Relaxed point defects in Te2Ti3O12 (P312)

Each is one defect in a periodic cell, named by the atoms that it adds and removes. Nearby atoms may have rearranged, and its site needn't be the most stable one. Unless it was free, the lattice is the bulk crystal's, which may come from another functional.

One O vacancy (O47Te8Ti12), loosely relaxed in r2SCAN:
67
Lattice="-10.0046 0 0 -5.0023 -8.6642 0 -5.0023 0 8.974" pbc="T T T"
Ti -12.507 -7.226 0.038
Te -4.984 -5.773 0.03
Te -7.495 -1.439 0.038
Te -9.997 -5.792 0.058
O -5.877 -7.144 1.02
O -5.77 -4.361 1.047
O -3.357 -2.792 1.036
O -10.909 -1.527 1.016
O -3.232 -0.04 1.036
O -10.815 -7.202 1.124
O -8.375 -5.856 1.053
O -13.402 -5.828 1.079
O -10.758 -4.357 1.063
O -8.345 -2.827 1.053
O -5.878 -1.478 1.07
O -8.224 -0.042 1.129
Ti -4.682 -0.005 2.285
Ti -15.054 -8.628 2.526
Ti -12.499 -4.282 2.515
Ti -7.531 -4.33 2.524
O -16.693 -8.498 3.346
O -14.195 -7.336 3.349
O -11.858 -5.689 3.318
O -14.151 -4.105 3.34
O -4.431 -1.413 3.32
O -9.09 -7.364 3.355
O -6.891 -5.806 3.368
O -9.129 -4.142 3.359
O -6.583 -3.009 3.352
O -11.565 -2.944 3.353
O -9.342 -1.446 3.377
Te -12.452 -7.316 4.422
Te -7.499 -7.22 4.513
Te -5.039 -2.893 4.486
Te -10.028 -2.849 4.478
O -8.348 -8.53 5.604
O -15.966 -7.328 5.617
O -13.09 -5.873 5.558
O -8.181 -5.822 5.64
O -5.928 -4.172 5.606
O -10.912 -4.145 5.602
O -13.496 -3.046 5.618
O -8.476 -3.032 5.616
O -10.695 -1.481 5.629
O -5.686 -1.46 5.552
O -13.462 -8.474 5.72
O -10.86 -7.374 5.747
Ti -12.521 -4.38 6.396
Ti -15.04 -8.663 6.473
Ti -7.532 -4.326 6.451
Ti -4.949 -0.009 6.469
O -11.588 -5.808 7.908
O -14.251 -4.399 7.936
O -9.235 -4.371 7.936
O -11.656 -2.791 7.942
O -6.648 -2.848 7.894
O -9.11 -1.504 7.926
O -6.75 -0.053 7.917
O -14.179 -7.157 7.958
O -9.137 -7.163 7.977
O -16.599 -5.867 7.988
O -14.094 -1.496 7.952
O -11.761 -0.019 7.964
Ti -12.475 -7.194 8.843
Te -7.489 -1.485 8.932
Ti -14.982 -2.911 8.952
Ti -10.022 -2.896 8.956

One O vacancy (O47Te8Ti12, charge +1, atomic moments summing to 0.8 μB), loosely relaxed in r2SCAN:
67
Lattice="-10.0046 0 0 -5.0023 -8.6642 0 -5.0023 0 8.974" pbc="T T T"
Ti -7.45 -7.169 0
Te -10.008 -5.792 0.002
Te -4.929 -5.742 0.036
Te -2.398 -1.386 0.045
Te -7.456 -1.496 0.053
O -10.83 -7.167 1.042
O -10.76 -4.365 1.041
O -3.362 -2.775 0.956
O -5.803 -1.561 0.999
O -5.839 -7.138 1.08
O -13.281 -5.819 1.069
O -8.394 -5.796 1.058
O -8.331 -2.867 1.081
O -10.825 -1.496 1.086
O -8.233 -0.069 1.06
O -3.221 -0.006 1.051
Ti -12.464 -4.352 2.509
Ti -9.992 -0.022 2.534
Ti -4.996 -0.019 2.482
Ti -7.727 -4.344 2.586
O -14.146 -4.184 3.231
O -6.57 -3.088 3.25
O -11.6 -8.511 3.333
O -14.029 -7.364 3.333
O -9.061 -7.386 3.346
O -6.914 -5.806 3.329
O -4.35 -1.502 3.319
O -16.601 -8.504 3.368
O -11.82 -5.801 3.38
O -11.591 -3.008 3.384
O -9.36 -1.493 3.41
O -9.249 -4.198 3.453
Te -5.023 -2.927 4.4
Te -12.487 -7.238 4.465
Te -7.519 -7.229 4.468
Te -10.075 -2.847 4.56
O -13.394 -8.491 5.598
O -8.39 -8.489 5.626
O -10.949 -7.382 5.604
O -15.959 -7.317 5.586
O -13.156 -5.842 5.606
O -8.171 -5.819 5.607
O -5.914 -4.172 5.555
O -13.493 -3.081 5.55
O -8.482 -3.036 5.63
O -5.648 -1.505 5.564
O -10.934 -4.136 5.67
O -10.68 -1.444 5.699
Ti -14.992 -8.567 6.45
Ti -12.565 -4.357 6.449
Ti -7.496 -4.358 6.425
Ti -5.016 -0.046 6.421
O -8.997 -1.36 7.838
O -11.663 -8.655 7.945
O -14.136 -7.141 7.929
O -16.596 -5.857 7.906
O -14.244 -4.382 7.909
O -9.176 -4.32 7.871
O -6.609 -2.752 7.927
O -14.038 -1.554 7.932
O -11.719 -0.077 7.941
O -9.144 -7.097 7.959
O -11.596 -5.774 7.957
O -11.637 -2.926 8.005
Ti -9.846 -2.723 8.655
Ti -17.499 -7.269 8.948
Ti -14.975 -2.918 8.929

One O vacancy (O47Te8Ti12, charge +2), loosely relaxed in r2SCAN:
67
Lattice="-10.0046 0 0 -5.0023 -8.6642 0 -5.0023 0 8.974" pbc="T T T"
Ti -12.502 -7.219 0.01
Te -9.984 -5.792 0.045
Te -4.966 -5.773 0.012
Ti -9.977 -2.911 0.031
Ti -4.983 -2.897 0.037
Te -7.503 -1.434 0.02
O -5.841 -7.144 1.026
O -8.352 -5.84 1.041
O -5.759 -4.366 1.045
O -3.327 -2.79 1.049
O -10.899 -1.486 1.041
O -5.879 -1.475 1.049
O -3.198 -0.041 1.031
O -10.803 -7.212 1.108
O -13.374 -5.829 1.074
O -10.762 -4.386 1.088
O -8.337 -2.807 1.068
O -8.222 -0.032 1.101
Ti -4.662 0.001 2.239
Ti -7.511 -4.356 2.505
Ti -12.494 -4.341 2.506
Ti -10.033 -0.053 2.494
O -13.995 -7.414 3.349
O -9.023 -7.367 3.293
O -14.105 -4.128 3.339
O -6.569 -3.02 3.335
O -4.462 -1.401 3.324
O -16.601 -8.486 3.368
O -11.917 -5.852 3.426
O -6.833 -5.812 3.367
O -9.109 -4.189 3.363
O -11.545 -3.056 3.355
O -9.363 -1.495 3.357
Te -7.499 -7.2 4.495
Te -9.996 -2.913 4.486
Te -5.037 -2.899 4.457
Te -12.747 -7.004 4.689
O -11.048 -7.483 5.338
O -8.46 -8.479 5.58
O -15.986 -7.372 5.637
O -8.172 -5.813 5.625
O -5.892 -4.169 5.602
O -10.932 -4.15 5.632
O -8.458 -3.037 5.618
O -13.466 -2.933 5.578
O -10.67 -1.496 5.611
O -5.696 -1.503 5.595
O -13.467 -8.436 5.692
O -13.327 -5.651 5.777
Ti -5.049 -0.032 6.398
Ti -7.497 -4.333 6.46
Ti -12.505 -4.12 6.525
Ti -10.104 -0.042 6.512
O -9.129 -7.146 7.935
O -11.558 -5.827 7.876
O -9.218 -4.354 7.941
O -11.664 -2.803 7.936
O -6.626 -2.842 7.913
O -14.11 -1.497 7.939
O -9.098 -1.504 7.927
O -11.743 -0.033 7.929
O -6.725 -0.032 7.878
O -14.157 -7.163 7.962
O -16.581 -5.862 7.966
O -14.24 -4.357 7.966
Ti -12.446 -7.17 8.858
Te -7.466 -1.468 8.916

One O vacancy (O47Te8Ti12, charge +2), loosely relaxed in HSE06:
67
Lattice="-10.0046 0 0 -5.0023 -8.6642 0 -5.0023 0 8.974" pbc="T T T"
Ti -12.498 -7.222 0.014
Te -4.959 -5.778 0.017
Ti -9.973 -2.912 0.028
Ti -4.979 -2.902 0.03
Te -7.501 -1.439 0.019
Te -9.983 -5.795 0.057
O -5.84 -7.14 1.024
O -8.35 -5.839 1.04
O -5.746 -4.367 1.034
O -3.328 -2.783 1.037
O -10.902 -1.489 1.033
O -5.878 -1.487 1.03
O -3.196 -0.048 1.033
O -10.796 -7.21 1.109
O -13.372 -5.833 1.069
O -10.756 -4.384 1.083
O -8.338 -2.805 1.059
O -8.212 -0.037 1.092
Ti -4.649 -0.006 2.241
Ti -7.512 -4.356 2.517
Ti -12.49 -4.341 2.519
Ti -10.034 -0.06 2.509
O -9.012 -7.393 3.287
O -14.092 -4.104 3.336
O -6.559 -3.035 3.329
O -4.486 -1.401 3.311
O -16.588 -8.471 3.368
O -13.97 -7.449 3.353
O -11.949 -5.846 3.435
O -6.851 -5.811 3.367
O -9.095 -4.168 3.364
O -11.534 -3.075 3.354
O -9.38 -1.496 3.359
Te -5.037 -2.894 4.448
Te -7.504 -7.2 4.493
Te -9.997 -2.912 4.488
Te -12.761 -6.999 4.697
O -11.077 -7.514 5.304
O -8.487 -8.456 5.574
O -16.009 -7.394 5.638
O -8.15 -5.809 5.624
O -10.949 -4.124 5.635
O -5.903 -4.143 5.598
O -8.467 -3.052 5.619
O -13.477 -2.939 5.576
O -10.652 -1.496 5.611
O -5.678 -1.497 5.585
O -13.495 -8.407 5.711
O -13.315 -5.644 5.788
Ti -7.496 -4.329 6.444
Ti -5.063 -0.029 6.373
Ti -12.512 -4.105 6.514
Ti -10.116 -0.045 6.505
O -9.119 -7.141 7.948
O -11.547 -5.838 7.89
O -9.22 -4.359 7.948
O -11.666 -2.805 7.937
O -6.619 -2.837 7.918
O -14.104 -1.504 7.946
O -9.092 -1.505 7.934
O -11.744 -0.036 7.937
O -6.73 -0.031 7.89
O -14.15 -7.156 7.982
O -16.573 -5.872 7.981
O -14.25 -4.36 7.979
Ti -12.442 -7.164 8.864
Te -7.464 -1.471 8.912

One O vacancy (O47Te8Ti12, charge +1, atomic moments summing to 0.8 μB), loosely relaxed in HSE06:
67
Lattice="-10.0046 0 0 -5.0023 -8.6642 0 -5.0023 0 8.974" pbc="T T T"
Ti -12.502 -7.227 0.022
Te -4.971 -5.784 0.029
Te -7.5 -1.445 0.032
Te -9.988 -5.799 0.066
O -5.86 -7.148 1.019
O -8.363 -5.857 1.043
O -5.751 -4.368 1.037
O -3.345 -2.795 1.032
O -10.906 -1.518 1.022
O -5.877 -1.489 1.039
O -3.206 -0.054 1.029
O -10.803 -7.214 1.113
O -13.388 -5.838 1.069
O -10.751 -4.374 1.071
O -8.344 -2.818 1.052
O -8.21 -0.042 1.11
Ti -4.647 -0.016 2.249
Ti -12.492 -4.309 2.521
Ti -7.525 -4.344 2.523
Ti -10.047 -0.003 2.527
O -9.056 -7.4 3.317
O -14.112 -4.095 3.342
O -11.545 -3.01 3.35
O -6.567 -3.034 3.336
O -4.468 -1.41 3.301
O -16.649 -8.484 3.356
O -14.138 -7.364 3.357
O -11.899 -5.759 3.366
O -6.891 -5.811 3.365
O -9.108 -4.14 3.359
O -9.365 -1.456 3.373
Te -7.508 -7.214 4.499
Te -10.014 -2.872 4.477
Te -5.04 -2.891 4.463
Te -12.614 -7.146 4.577
O -8.409 -8.495 5.587
O -15.996 -7.368 5.625
O -10.946 -7.414 5.603
O -8.16 -5.817 5.628
O -10.939 -4.121 5.614
O -5.925 -4.147 5.598
O -8.481 -3.052 5.615
O -13.496 -3 5.601
O -10.671 -1.49 5.619
O -5.674 -1.471 5.555
O -13.493 -8.443 5.732
O -13.193 -5.752 5.678
Ti -7.519 -4.327 6.434
Ti -4.99 -0.026 6.42
Ti -12.516 -4.234 6.457
Ti -10.087 -0.021 6.483
O -11.565 -5.824 7.908
O -9.231 -4.374 7.944
O -11.661 -2.802 7.944
O -6.63 -2.849 7.906
O -9.096 -1.514 7.936
O -6.744 -0.051 7.915
O -14.162 -7.158 7.976
O -9.128 -7.154 7.964
O -16.58 -5.88 7.992
O -14.252 -4.386 7.963
O -14.099 -1.501 7.953
O -11.758 -0.033 7.955
Ti -12.456 -7.183 8.84
Te -7.471 -1.496 8.925
Ti -14.979 -2.915 8.973
Ti -10.002 -2.906 8.966

One O vacancy (O47Te8Ti12), loosely relaxed in HSE06:
67
Lattice="-10.0046 0 0 -5.0023 -8.6642 0 -5.0023 0 8.974" pbc="T T T"
Ti -12.505 -7.228 0.041
Te -4.981 -5.778 0.031
Te -7.495 -1.44 0.042
Te -9.996 -5.797 0.067
O -5.875 -7.142 1.014
O -8.373 -5.863 1.046
O -5.761 -4.365 1.035
O -8.345 -2.824 1.046
O -3.361 -2.789 1.025
O -10.912 -1.536 1.008
O -3.222 -0.051 1.032
O -10.81 -7.202 1.122
O -13.403 -5.834 1.07
O -10.749 -4.36 1.058
O -5.879 -1.484 1.057
O -8.212 -0.042 1.126
Ti -4.654 -0.013 2.277
Ti -15.055 -8.626 2.544
Ti -12.497 -4.277 2.521
Ti -7.535 -4.328 2.536
O -16.689 -8.483 3.349
O -9.081 -7.391 3.346
O -11.891 -5.681 3.312
O -14.143 -4.082 3.339
O -6.576 -3.024 3.348
O -4.457 -1.409 3.304
O -14.192 -7.355 3.351
O -6.916 -5.803 3.367
O -9.118 -4.122 3.359
O -11.555 -2.954 3.354
O -9.352 -1.441 3.379
Te -12.474 -7.298 4.445
Te -7.502 -7.218 4.513
Te -5.041 -2.891 4.481
Te -10.028 -2.842 4.473
O -5.668 -1.463 5.543
O -8.355 -8.513 5.598
O -15.975 -7.336 5.616
O -13.077 -5.858 5.57
O -8.169 -5.818 5.637
O -5.943 -4.152 5.603
O -10.924 -4.124 5.599
O -13.508 -3.067 5.617
O -8.491 -3.048 5.614
O -10.68 -1.482 5.629
O -13.486 -8.454 5.723
O -10.864 -7.403 5.754
Ti -12.515 -4.365 6.389
Ti -7.537 -4.321 6.431
Ti -15.049 -8.663 6.461
Ti -4.945 -0.011 6.455
O -11.582 -5.817 7.916
O -14.257 -4.404 7.949
O -9.241 -4.374 7.942
O -6.643 -2.849 7.901
O -9.104 -1.509 7.934
O -6.758 -0.056 7.929
O -14.171 -7.153 7.969
O -9.131 -7.159 7.985
O -16.591 -5.879 8.001
O -11.652 -2.783 7.952
O -14.09 -1.504 7.964
O -11.768 -0.021 7.974
Ti -12.47 -7.194 8.842
Te -7.485 -1.495 8.931
Ti -14.98 -2.914 8.954
Ti -10.022 -2.898 8.952
